Relaxed structures: R-3m Sb2Te3(0001) on P-3c1 Mg4Ta2O9(0001)

4 cells of Sb2Te3(0001) on 3 of Mg4Ta2O9(0001), with [2-1-10] along [1-100]; the film is strained by +3.9% and +3.9% in the plane and −5.4% along its normal. The learned potential PET-MAD placed the film on the substrate, for up to three pairs of terminations. DFT then relaxed up to 6 Å on each side of the interface, with the rest of the substrate held and the rest of the film rigid, and the same atoms of each slab alone.

The interface (36 Mg, 81 O, 24 Sb, 18 Ta and 36 Te atoms), relaxed in r2SCAN+rVV10:
195
Lattice="0 8.8946 0 -7.7029 -4.4473 0 0 0 64" pbc="T T F"
Mg -5.136 2.961 7.523
Mg 0 2.961 7.523
Mg -2.568 7.409 7.523
O -5.867 -1.52 7.911
O -3.458 0.121 7.911
O -6.083 1.387 7.908
O -0.947 1.387 7.908
O -3.299 2.927 7.911
O -6.026 4.568 7.911
O -0.89 4.568 7.911
O -3.515 5.834 7.908
O -0.732 7.375 7.911
Ta -5.136 -0.004 8.741
Ta -2.568 4.443 8.741
Ta -0.001 8.89 8.741
Mg -2.568 1.479 9.272
Mg -5.136 5.926 9.272
Mg -0.001 5.926 9.272
O -6.956 -3.149 10.227
O -4.386 -1.299 10.229
O -6.635 -0.003 10.227
O -1.5 -0.003 10.227
O -4.389 1.298 10.227
O -6.954 3.148 10.229
O -1.819 3.148 10.229
O -4.067 4.444 10.227
O -1.821 5.745 10.227
Mg -2.569 -1.483 11.095
Mg -5.136 2.964 11.095
Mg -0.001 2.964 11.095
Ta -5.135 0 11.721
Ta 0 0 11.721
Ta -2.567 4.447 11.721
O -6.103 -1.423 12.541
O -3.419 -0.127 12.541
O -5.883 1.55 12.541
O -0.748 1.55 12.541
O -3.536 3.025 12.541
O -5.987 4.32 12.541
O -0.851 4.32 12.541
O -3.316 5.997 12.541
O -0.968 7.472 12.541
Mg -5.135 -2.965 13.494
Mg -2.568 1.482 13.494
Mg 0 5.93 13.494
Mg -2.568 -1.482 13.945
Mg -5.135 2.965 13.945
Mg 0 2.965 13.945
O -6.735 -3.025 14.898
O -4.387 -1.55 14.898
O -6.852 0.127 14.898
O -1.716 0.127 14.898
O -4.167 1.423 14.898
O -6.955 2.897 14.898
O -1.819 2.897 14.898
O -4.284 4.574 14.898
O -1.6 5.87 14.898
Ta -5.135 0 15.708
Ta 0 0 15.708
Ta -2.568 4.447 15.708
Mg -5.135 -2.965 16.377
Mg -2.568 1.482 16.377
Mg 0 5.93 16.377
O -5.878 -1.287 17.21
O -3.65 0 17.21
O -5.878 1.287 17.21
O -0.743 1.287 17.21
O -3.31 3.161 17.21
O -6.217 4.447 17.21
O -1.082 4.447 17.21
O -3.31 5.734 17.21
O -0.743 7.608 17.21
Mg -2.568 -1.482 18.042
Mg -5.135 2.965 18.042
Mg 0 2.965 18.042
Ta -5.135 0 18.711
Ta 0 0 18.711
Ta -2.568 4.447 18.711
O -6.955 -2.897 19.521
O -4.167 -1.423 19.521
O -6.852 -0.127 19.521
O -1.716 -0.127 19.521
O -4.387 1.55 19.521
O -6.735 3.025 19.521
O -1.6 3.025 19.521
O -4.284 4.32 19.521
O -1.819 5.997 19.521
Mg -5.135 -2.965 20.474
Mg -2.568 1.482 20.474
Mg 0 5.93 20.474
Mg -2.568 -1.482 20.925
Mg -5.135 2.965 20.925
Mg 0 2.965 20.925
O -5.883 -1.55 21.878
O -3.419 0.127 21.878
O -6.103 1.423 21.878
O -0.968 1.423 21.878
O -3.316 2.898 21.878
O -5.987 4.574 21.878
O -0.851 4.574 21.878
O -3.536 5.87 21.878
O -0.748 7.345 21.878
Ta -5.133 0 22.693
Ta -2.568 4.449 22.692
Ta -0.001 8.893 22.692
Mg -7.697 1.482 23.332
Mg -2.57 1.488 23.332
Mg -5.139 5.926 23.331
O -6.957 -3.144 24.204
O -4.388 -1.302 24.185
O -6.637 -0.004 24.204
O -1.502 0.004 24.185
O -4.391 1.3 24.196
O -1.812 3.15 24.204
O -6.95 3.152 24.195
O -4.066 4.443 24.195
O -1.813 5.746 24.185
Mg -2.568 -1.482 25.142
Mg -5.136 2.966 25.177
Mg 0 2.966 25.182
Ta -5.136 -0.013 25.675
Ta -0.013 0.008 25.674
Ta -2.556 4.455 25.674
O -6.069 -1.403 26.537
O -3.447 -0.125 26.48
O -5.845 1.498 26.535
O -0.75 1.511 26.538
O -3.511 3.085 26.532
O -6.052 4.313 26.534
O -0.886 4.342 26.54
O -3.303 5.973 26.48
O -0.954 7.496 26.48
Mg -7.684 1.501 26.942
Mg -2.594 1.492 26.941
Mg -5.131 5.904 26.939
Te -7.696 -1.478 29.598
Te -3.823 0.84 29.651
Te -7.649 2.912 29.656
Te -3.941 5.186 29.659
Sb -5.133 2.967 31.185
Sb -5.234 -1.652 31.316
Sb -1.399 0.889 31.311
Sb -1.115 5.222 31.315
Te -6.402 -3.656 33.208
Te -2.562 -1.477 33.213
Te -6.475 0.749 33.206
Te -2.548 2.933 33.209
Sb -3.864 0.74 35.126
Sb -0.013 2.964 35.126
Sb -3.864 5.187 35.126
Sb -0.013 7.411 35.126
Te -5.145 -1.483 36.748
Te -1.293 0.741 36.748
Te -5.145 2.964 36.748
Te -1.293 5.188 36.748
Te -6.426 -3.703 39.541
Te -2.575 -1.48 39.541
Te -6.426 0.744 39.541
Te -2.575 2.968 39.541
Sb -3.862 0.742 41.163
Sb -0.011 2.966 41.163
Sb -3.862 5.19 41.163
Sb -0.011 7.413 41.163
Te -5.144 -1.481 43.054
Te -1.292 0.743 43.054
Te -5.144 2.966 43.054
Te -1.292 5.19 43.054
Sb -6.432 -3.707 44.949
Sb -2.58 -1.484 44.949
Sb -6.432 0.74 44.949
Sb -2.58 2.964 44.949
Te -3.861 0.741 46.571
Te -0.009 2.964 46.571
Te -3.861 5.188 46.571
Te -0.009 7.412 46.571
Te -5.142 -1.48 49.364
Te -1.291 0.744 49.364
Te -5.142 2.968 49.364
Te -1.291 5.191 49.364
Sb -6.43 -3.705 50.985
Sb -2.578 -1.481 50.985
Sb -6.43 0.742 50.985
Sb -2.578 2.966 50.985
Te -3.861 0.741 52.879
Te -0.01 2.965 52.879
Te -3.861 5.189 52.879
Te -0.01 7.412 52.879
Sb -5.15 -1.484 54.793
Sb -1.298 0.739 54.793
Sb -5.15 2.963 54.793
Sb -1.298 5.187 54.793
Te -6.429 -3.706 56.41
Te -2.577 -1.482 56.41
Te -6.429 0.741 56.41
Te -2.577 2.965 56.41

The strained slab of R-3m Sb2Te3(0001) alone (24 Sb and 36 Te atoms), relaxed in r2SCAN+rVV10:
60
Lattice="0 8.8946 0 -7.7029 -4.4473 0 0 0 40.32" pbc="T T F"
Te -3.866 0.756 6.804
Te -0.012 2.982 6.805
Te -3.864 5.208 6.806
Te -0.012 7.43 6.804
Sb -5.152 -1.459 8.422
Sb -1.298 0.763 8.418
Sb -5.15 2.987 8.42
Sb -1.297 5.212 8.42
Te -6.43 -3.687 10.334
Te -2.577 -1.462 10.334
Te -6.429 0.761 10.336
Te -2.577 2.985 10.335
Sb -3.864 0.759 12.232
Sb -0.012 2.983 12.232
Sb -3.864 5.207 12.232
Sb -0.012 7.43 12.232
Te -5.144 -1.464 13.854
Te -1.293 0.76 13.854
Te -5.144 2.984 13.854
Te -1.293 5.207 13.854
Te -6.426 -3.684 16.647
Te -2.574 -1.46 16.647
Te -6.426 0.763 16.647
Te -2.574 2.987 16.647
Sb -3.862 0.762 18.269
Sb -0.01 2.985 18.269
Sb -3.862 5.209 18.269
Sb -0.01 7.433 18.269
Te -5.143 -1.462 20.16
Te -1.292 0.762 20.16
Te -5.143 2.985 20.16
Te -1.292 5.209 20.16
Sb -6.432 -3.688 22.055
Sb -2.58 -1.464 22.055
Sb -6.432 0.759 22.055
Sb -2.58 2.983 22.055
Te -3.861 0.76 23.677
Te -0.009 2.984 23.677
Te -3.861 5.207 23.677
Te -0.009 7.431 23.677
Te -5.142 -1.461 26.47
Te -1.291 0.763 26.47
Te -5.142 2.987 26.47
Te -1.291 5.21 26.47
Sb -6.429 -3.686 28.092
Sb -2.578 -1.462 28.092
Sb -6.429 0.762 28.092
Sb -2.578 2.985 28.092
Te -3.861 0.76 29.985
Te -0.009 2.984 29.985
Te -3.861 5.208 29.985
Te -0.009 7.431 29.985
Sb -5.149 -1.465 31.899
Sb -1.298 0.759 31.899
Sb -5.149 2.982 31.899
Sb -1.298 5.206 31.899
Te -6.429 -3.687 33.516
Te -2.577 -1.463 33.516
Te -6.428 0.76 33.516
Te -2.577 2.984 33.516
